Relaxed structures: Fm-3m SrF2(110) on Pm-3m KMnF3(110)

2 cells of SrF2(110) on 1 of KMnF3(110), with [001] along [1-10]; the film is strained by +1.7% and +1.7% in the plane and −1.5% along its normal. The learned potential PET-MAD placed the film on the substrate, for up to three pairs of terminations. DFT then relaxed up to 6 Å on each side of the interface, with the rest of the substrate held and the rest of the film rigid, and the same atoms of each slab alone.

The interface (78 F, 14 K, 14 Mn and 18 Sr atoms), relaxed in r2SCAN+rVV10:
124
Lattice="5.8731 0 0 0 8.3057 0 0 0 51.2" pbc="T T F"
F 4.467 0.002 6.741
F 4.467 4.152 6.741
K 3.185 2.078 7.788
K 3.185 6.231 7.788
Mn 5.867 0.002 7.977
F 0.249 2.079 7.969
Mn 5.866 4.155 7.976
F 0.251 6.231 7.97
F 1.649 0 9.064
F 1.646 4.153 9.065
F 4.539 0.001 9.464
F 4.539 4.154 9.464
Mn 2.94 0.001 10.664
K 0.039 2.078 10.714
F 2.9 2.078 10.68
Mn 2.939 4.154 10.664
K 0.041 6.23 10.714
F 2.899 6.232 10.679
F 1.468 0 12.061
F 4.405 0 12.061
F 1.468 4.153 12.061
F 4.405 4.153 12.061
Mn 0 0 13.529
F 0 2.076 13.529
K 2.937 2.076 13.529
Mn 0 4.153 13.529
F 0 6.229 13.529
K 2.937 6.229 13.529
F 1.468 0 14.997
F 4.405 0 14.997
F 1.468 4.153 14.997
F 4.405 4.153 14.997
Mn 2.937 0 16.465
K 0 2.076 16.465
F 2.937 2.076 16.465
Mn 2.937 4.153 16.465
K 0 6.229 16.465
F 2.937 6.229 16.465
F 1.468 0 17.934
F 4.405 0 17.934
F 1.468 4.153 17.934
F 4.405 4.153 17.934
Mn 0 0 19.402
F 0 2.076 19.402
K 2.937 2.076 19.402
Mn 0 4.153 19.402
F 0 6.229 19.402
K 2.937 6.229 19.402
F 1.468 0 20.87
F 4.405 0 20.87
F 1.468 4.153 20.87
F 4.405 4.153 20.87
K 0.018 2.078 22.176
K 0.015 6.231 22.176
F 2.873 2.078 22.274
F 2.876 6.231 22.28
Mn 2.973 0.002 22.371
Mn 2.973 4.154 22.371
F 4.76 0.003 23.451
F 4.76 4.154 23.451
F 1.908 0.004 24.173
F 1.907 4.155 24.173
F 0.248 2.079 25.03
F 0.246 6.232 25.025
Mn 0.09 0.003 25.05
Mn 0.09 4.155 25.05
K 2.977 2.08 25.671
K 2.985 6.233 25.653
F 4.395 0.004 26.253
F 4.395 4.157 26.253
F 0.324 2.082 28.444
F 3.383 2.081 28.376
F 0.324 6.234 28.445
F 3.383 6.234 28.375
Sr 4.819 0.004 28.604
Sr 4.819 4.158 28.604
Sr 1.883 2.081 30.373
Sr 1.883 6.234 30.373
F 0.463 0.005 30.487
F 3.323 0.005 30.474
F 0.463 4.158 30.487
F 3.323 4.158 30.474
F 0.407 2.081 32.441
F 3.377 2.081 32.435
F 0.407 6.234 32.441
F 3.377 6.234 32.435
Sr 4.829 0.004 32.472
Sr 4.829 4.157 32.472
F 0.442 0.003 34.452
F 3.344 0.005 34.452
Sr 1.893 2.081 34.453
F 0.442 4.156 34.452
F 3.344 4.158 34.452
Sr 1.893 6.234 34.453
Sr 4.83 0.004 36.464
F 0.407 2.082 36.463
F 3.378 2.08 36.464
Sr 4.83 4.157 36.464
F 0.407 6.235 36.463
F 3.378 6.233 36.464
F 0.442 0.003 38.475
F 3.344 0.005 38.474
Sr 1.893 2.081 38.475
F 0.442 4.156 38.475
F 3.344 4.158 38.474
Sr 1.893 6.234 38.475
Sr 4.83 0.005 40.461
F 0.413 2.08 40.5
F 3.376 2.08 40.5
Sr 4.83 4.158 40.461
F 0.413 6.233 40.5
F 3.376 6.233 40.5
F 0.445 0.002 42.471
F 3.339 0.003 42.471
F 0.445 4.155 42.471
F 3.339 4.155 42.471
Sr 1.893 2.078 42.568
Sr 1.893 6.231 42.568
Sr 4.829 0 44.342
Sr 4.829 4.153 44.342
F 0.306 2.077 44.474
F 3.48 2.077 44.475
F 0.306 6.23 44.474
F 3.48 6.23 44.475

The strained slab of Fm-3m SrF2(110) alone (36 F and 18 Sr atoms), relaxed in r2SCAN+rVV10:
54
Lattice="5.8731 0 0 0 8.3057 0 0 0 30.24" pbc="T T F"
F 0.312 2.08 7.107
F 3.482 2.081 7.111
F 0.311 6.234 7.113
F 3.483 6.232 7.11
Sr 4.833 0.004 7.243
Sr 4.833 4.157 7.242
Sr 1.895 2.08 9.015
Sr 1.895 6.233 9.014
F 0.447 0.006 9.114
F 3.344 0.002 9.113
F 0.449 4.155 9.113
F 3.343 4.157 9.114
Sr 4.831 0.003 11.125
F 0.413 2.084 11.088
F 3.375 2.082 11.086
Sr 4.832 4.155 11.124
F 0.413 6.234 11.087
F 3.376 6.234 11.087
F 0.443 0.005 13.111
F 3.346 0.007 13.11
Sr 1.895 2.083 13.111
F 0.443 4.158 13.111
F 3.346 4.16 13.11
Sr 1.895 6.236 13.111
Sr 4.832 0.006 15.122
F 0.409 2.084 15.121
F 3.38 2.082 15.122
Sr 4.832 4.159 15.122
F 0.409 6.237 15.121
F 3.38 6.235 15.122
F 0.443 0.005 17.133
F 3.346 0.007 17.133
Sr 1.895 2.083 17.133
F 0.443 4.158 17.133
F 3.346 4.16 17.133
Sr 1.895 6.236 17.133
Sr 4.832 0.007 19.119
Sr 4.832 4.16 19.119
F 0.415 2.082 19.158
F 3.377 2.082 19.158
F 0.415 6.235 19.158
F 3.377 6.235 19.158
F 0.447 0.004 21.129
F 3.341 0.005 21.129
F 0.447 4.157 21.129
F 3.341 4.157 21.129
Sr 1.895 2.08 21.226
Sr 1.895 6.233 21.226
Sr 4.831 0.002 23
Sr 4.831 4.155 23
F 0.308 2.079 23.133
F 3.482 2.079 23.133
F 0.308 6.232 23.133
F 3.482 6.232 23.133
